Relaxed surfaces of ScTa3N6 (Ia-3)

Miller indices refer to the conventional cell with roughly a = 9.8 Å. A slab's termination, or an adsorbate's site, needn't be the most stable one. Unless it was free, the lattice is the bulk crystal's, which may come from another functional.

A (111) slab (96 N, 16 Sc and 48 Ta atoms), relaxed in r2SCAN:
160
Lattice="13.8413 0 0 6.9207 11.9869 0 0 0 25.3883" pbc="T T F"
N 5.158 2.903 7.425
N 8.748 3.015 7.425
N 6.856 6.068 7.425
N 7.149 0.02 7.769
N 3.363 5.785 7.769
N 10.249 6.181 7.769
N 10.164 0.075 7.858
N 1.903 3.148 7.858
N 13.97 6.197 7.881
N 8.695 8.765 7.858
N 12.223 8.777 7.881
N 15.331 9 7.881
Sc 6.921 3.996 8.111
Ta 12.096 6.838 8.317
Ta 15.713 7.057 8.317
Ta 13.715 10.079 8.317
Ta 5.578 1.242 8.408
Ta 8.794 1.27 8.442
Ta 3.623 3.736 8.442
Ta 9.976 4.21 8.408
Ta 5.207 6.535 8.408
Ta 8.345 6.981 8.442
Sc 13.917 4.02 8.452
Sc 10.364 9.911 8.452
Sc 17.243 10.042 8.452
N 13.508 1.861 8.695
N 19.317 10.767 8.695
N 8.7 11.345 8.695
Ta 11.857 0.854 8.844
Ta 1.731 1.292 8.844
Ta 7.174 9.841 8.844
N 3.69 1.68 9.211
N 10.541 2.356 9.211
N 11.945 4.69 9.159
N 6.53 7.951 9.211
N 17.648 8 9.159
N 11.93 11.284 9.159
N 6.824 2.173 9.489
N 8.547 4.823 9.489
N 5.391 4.991 9.489
N 15.439 6.909 10.28
N 12.105 7.149 10.28
N 13.98 9.916 10.28
N 8.774 0.69 10.563
N 3.131 4.044 10.563
N 14.187 3.996 10.583
N 8.857 7.253 10.563
N 10.209 9.689 10.583
N 17.128 10.288 10.583
N 12.112 0.713 10.804
N 1.482 1.141 10.804
N 7.168 10.133 10.804
Ta 12.307 5.104 11.016
Ta 17.109 8.106 11.016
Ta 12.108 10.764 11.016
Ta 13.556 2.195 11.209
Ta 19.004 10.642 11.209
Ta 8.964 11.137 11.209
Sc 10.322 1.993 11.282
Sc 3.486 2.052 11.282
Sc 6.955 7.942 11.282
Sc 13.841 7.991 11.301
Ta 15.662 5.235 11.44
Ta 10.544 7.793 11.44
Ta 15.318 10.946 11.44
Ta 7.177 1.89 11.451
Ta 4.969 4.827 11.451
Ta 8.617 5.27 11.451
N 5.397 2.882 11.751
N 8.647 3.233 11.751
N 6.718 5.872 11.751
N 10.571 5.712 11.928
N 17.451 6.299 11.928
N 13.502 11.963 11.928
N 11.949 3.303 11.974
N 18.848 8.697 11.974
N 10.727 11.975 11.974
N 13.731 6.048 12.282
N 15.579 8.867 12.282
N 12.213 9.058 12.282
N 13.952 1.943 13.106
N 8.548 10.92 13.106
N 19.024 11.111 13.106
N 15.734 4.689 13.414
N 10.035 8.004 13.414
N 15.755 11.282 13.414
N 10.232 1.692 13.46
N 3.27 2.28 13.46
N 7.26 8.015 13.46
N 7.123 2.12 13.637
N 5.195 4.758 13.637
N 8.444 5.109 13.637
Ta 3.298 0.199 13.948
Ta 5.225 2.721 13.938
Ta 12.021 2.757 13.948
Ta 8.872 3.164 13.938
Ta 6.665 6.102 13.938
Ta 5.444 9.032 13.948
Sc 0 0 14.087
Sc 6.887 0.049 14.106
Sc 10.355 5.94 14.106
Sc 3.52 5.998 14.106
Ta 14.127 5.796 14.179
Ta 11.798 8.842 14.179
Ta 15.6 9.336 14.179
Ta 15.376 2.888 14.372
Ta 8.654 9.214 14.372
Ta 17.494 11.872 14.372
N 12.36 6.85 14.584
N 15.571 7.279 14.584
N 13.594 9.845 14.584
N 4.984 0.738 14.825
N 10.71 3.948 14.825
N 13.495 3.995 14.806
N 5.068 7.301 14.825
N 17.475 9.69 14.806
N 10.553 10.289 14.806
N 1.736 0.842 15.108
N 12.244 1.082 15.108
N 6.782 10.062 15.108
N 8.45 3 15.899
N 5.294 3.168 15.899
N 7.018 5.818 15.899
N 7.311 0.04 16.177
N 15.737 3.302 16.229
N 3.3 5.635 16.177
N 10.151 6.311 16.177
N 8.832 8.694 16.229
N 16.955 11.978 16.229
Ta 12.11 6.699 16.544
Ta 15.826 7.138 16.544
Ta 13.588 10.137 16.544
N 14.175 6.13 16.693
N 12.062 8.633 16.693
N 15.287 9.211 16.693
Ta 5.497 1.01 16.946
Sc 13.766 3.971 16.937
Ta 10.218 4.255 16.946
Ta 5.047 6.722 16.946
Sc 17.361 9.936 16.937
Sc 10.398 10.067 16.937
Ta 8.634 1.456 16.98
Ta 3.865 3.782 16.98
Ta 8.263 6.749 16.98
Ta 11.97 0.935 17.071
Ta 1.745 1.153 17.071
Ta 7.047 9.899 17.071
Sc 6.921 3.996 17.278
N 13.712 1.794 17.508
N 11.938 4.844 17.53
N 17.519 7.917 17.53
N 19.273 10.978 17.508
N 8.539 11.202 17.508
N 12.067 11.214 17.53
N 3.592 1.81 17.619
N 10.478 2.206 17.619
N 6.692 7.971 17.619
N 6.985 1.923 17.964
N 5.093 4.976 17.964
N 8.683 5.088 17.964
